Relaxed surfaces of CaIrIn2 (Cmcm)

Miller indices refer to the conventional cell with roughly a = 4.4 Å, b = 10.4 Å, c = 7.9 Å. A slab's termination, or an adsorbate's site, needn't be the most stable one. Unless it was free, the lattice is the bulk crystal's, which may come from another functional.

A (010) slab (6 Ca, 12 In and 6 Ir atoms), relaxed in r2SCAN:
24
Lattice="4.2724 0 0 0 7.9857 0 0 0 29.3863" pbc="T T F"
Ca 0 5.989 7.681
In 2.136 0.475 8.381
In 2.136 3.518 8.381
Ir 0 1.996 9.128
Ir 2.136 5.989 9.644
In 0 4.394 10.562
In 0 7.584 10.562
Ca 2.136 1.996 11.415
Ca 2.136 5.989 12.75
In 0 0.403 13.619
In 0 3.59 13.619
Ir 2.136 1.996 14.363
Ir 0 5.989 15.023
In 2.136 4.396 15.767
In 2.136 7.583 15.767
Ca 0 1.996 16.636
Ca 0 5.989 17.971
In 2.136 0.401 18.824
In 2.136 3.592 18.824
Ir 0 1.996 19.743
Ir 2.136 5.989 20.259
In 0 4.468 21.005
In 0 7.511 21.005
Ca 2.136 1.996 21.705

A (170) slab (16 Ca, 32 In and 16 Ir atoms), relaxed in r2SCAN:
64
Lattice="7.9857 0 0 0 15.8467 0 0 0 26.455" pbc="T T F"
In 4.412 13.292 7.736
In 7.566 13.292 7.736
Ca 1.996 15.538 7.685
Ir 5.989 11.138 7.993
In 0.484 10.605 8.878
In 3.509 10.605 8.878
In 4.461 1.494 9.025
In 7.518 1.494 9.025
Ca 1.996 3.756 9.029
Ir 1.996 12.932 8.97
Ir 5.989 15.103 9.05
Ca 5.989 8.449 9.083
Ir 1.996 1.088 10.221
Ir 5.989 3.252 10.423
In 4.445 5.504 10.383
In 7.534 5.504 10.383
Ca 1.996 7.878 10.396
Ca 5.989 12.344 10.538
In 0.39 14.643 10.467
In 3.603 14.643 10.467
Ir 1.996 5.069 11.598
Ir 5.989 7.303 11.745
In 0.392 2.79 11.786
In 3.6 2.79 11.786
Ca 1.996 11.916 11.797
Ca 5.989 0.511 11.931
In 4.406 9.579 11.876
In 7.572 9.579 11.876
In 0.394 6.792 13.122
In 3.599 6.792 13.122
Ir 1.996 9.068 13.146
Ca 1.996 0.105 13.184
Ca 5.989 4.486 13.271
Ir 5.989 11.369 13.309
In 4.387 13.645 13.333
In 7.592 13.645 13.333
Ca 1.996 4.079 14.524
In 0.413 10.858 14.579
In 3.579 10.858 14.579
In 4.385 1.8 14.669
In 7.593 1.8 14.669
Ca 5.989 8.521 14.658
Ir 1.996 13.134 14.71
Ir 5.989 15.368 14.857
Ca 1.996 8.093 15.917
Ir 1.996 1.338 16.032
In 4.383 5.793 15.988
In 7.596 5.793 15.988
Ca 5.989 12.558 16.059
In 0.452 14.933 16.072
In 3.541 14.933 16.072
Ir 5.989 3.502 16.234
Ca 5.989 0.834 17.426
In 0.468 3.096 17.43
In 3.525 3.096 17.43
Ir 1.996 5.334 17.405
Ca 1.996 11.987 17.372
Ir 5.989 7.504 17.485
In 4.477 9.832 17.577
In 7.502 9.832 17.577
Ir 1.996 9.299 18.462
In 0.419 7.144 18.719
In 3.574 7.144 18.719
Ca 5.989 4.898 18.77

A (001) slab (4 Ca, 8 In and 4 Ir atoms), relaxed in r2SCAN:
16
Lattice="4.2724 0 0 2.1362 5.2456 0 0 0 30.1755" pbc="T T F"
In 2.136 1.707 7.558
Ir 4.272 2.282 9.04
Ca 2.136 4.593 9.033
In 2.136 1.569 10.7
In 4.272 3.709 11.466
Ca 4.272 0.687 13.114
Ir 2.136 2.963 13.07
In 4.272 3.681 14.682
In 2.136 1.565 15.493
Ir 4.272 2.283 17.105
Ca 2.136 4.558 17.061
In 2.136 1.536 18.71
In 4.272 3.676 19.476
Ca 4.272 0.652 21.143
Ir 2.136 2.963 21.136
In 4.272 3.539 22.617

A (041) slab (10 Ca, 20 In and 10 Ir atoms), relaxed in r2SCAN:
40
Lattice="4.2724 0 0 2.1362 16.8107 0 0 0 29.9149" pbc="T T F"
Ca 2.135 15.159 7.829
In 4.272 13.054 9.151
Ir 4.271 15.782 9.688
In 4.272 0.653 9.978
In 4.271 10.146 10.085
Ca 2.136 7.593 10.182
Ir 2.135 11.804 10.332
In 2.135 14.475 11.009
In 4.272 5.476 11.581
Ir 4.272 8.208 12.061
In 4.272 2.537 12.408
In 2.136 9.991 12.439
Ca 4.272 12.501 12.527
Ca 4.272 16.754 12.504
Ir 2.136 4.272 12.734
In 2.136 6.972 13.409
In 2.136 14.736 14.097
Ir 4.272 0.694 14.577
In 2.136 2.436 14.79
Ca 4.272 4.931 14.912
Ca 4.272 9.203 15.002
In 2.136 11.698 15.125
Ir 4.272 13.44 15.337
In 4.272 16.209 15.817
In 2.137 7.162 16.506
Ir 2.137 9.862 17.181
Ca 4.273 1.633 17.388
Ca 2.137 14.191 17.411
In 2.136 4.143 17.476
In 4.273 11.597 17.507
Ir 4.273 5.926 17.854
In 4.272 8.658 18.334
In 4.273 16.47 18.906
Ir 2.137 2.33 19.582
Ca 2.137 6.541 19.733
In 4.273 3.988 19.83
In 4.273 13.482 19.937
Ir 2.137 15.163 20.227
In 4.273 1.08 20.764
Ca 4.273 15.786 22.086
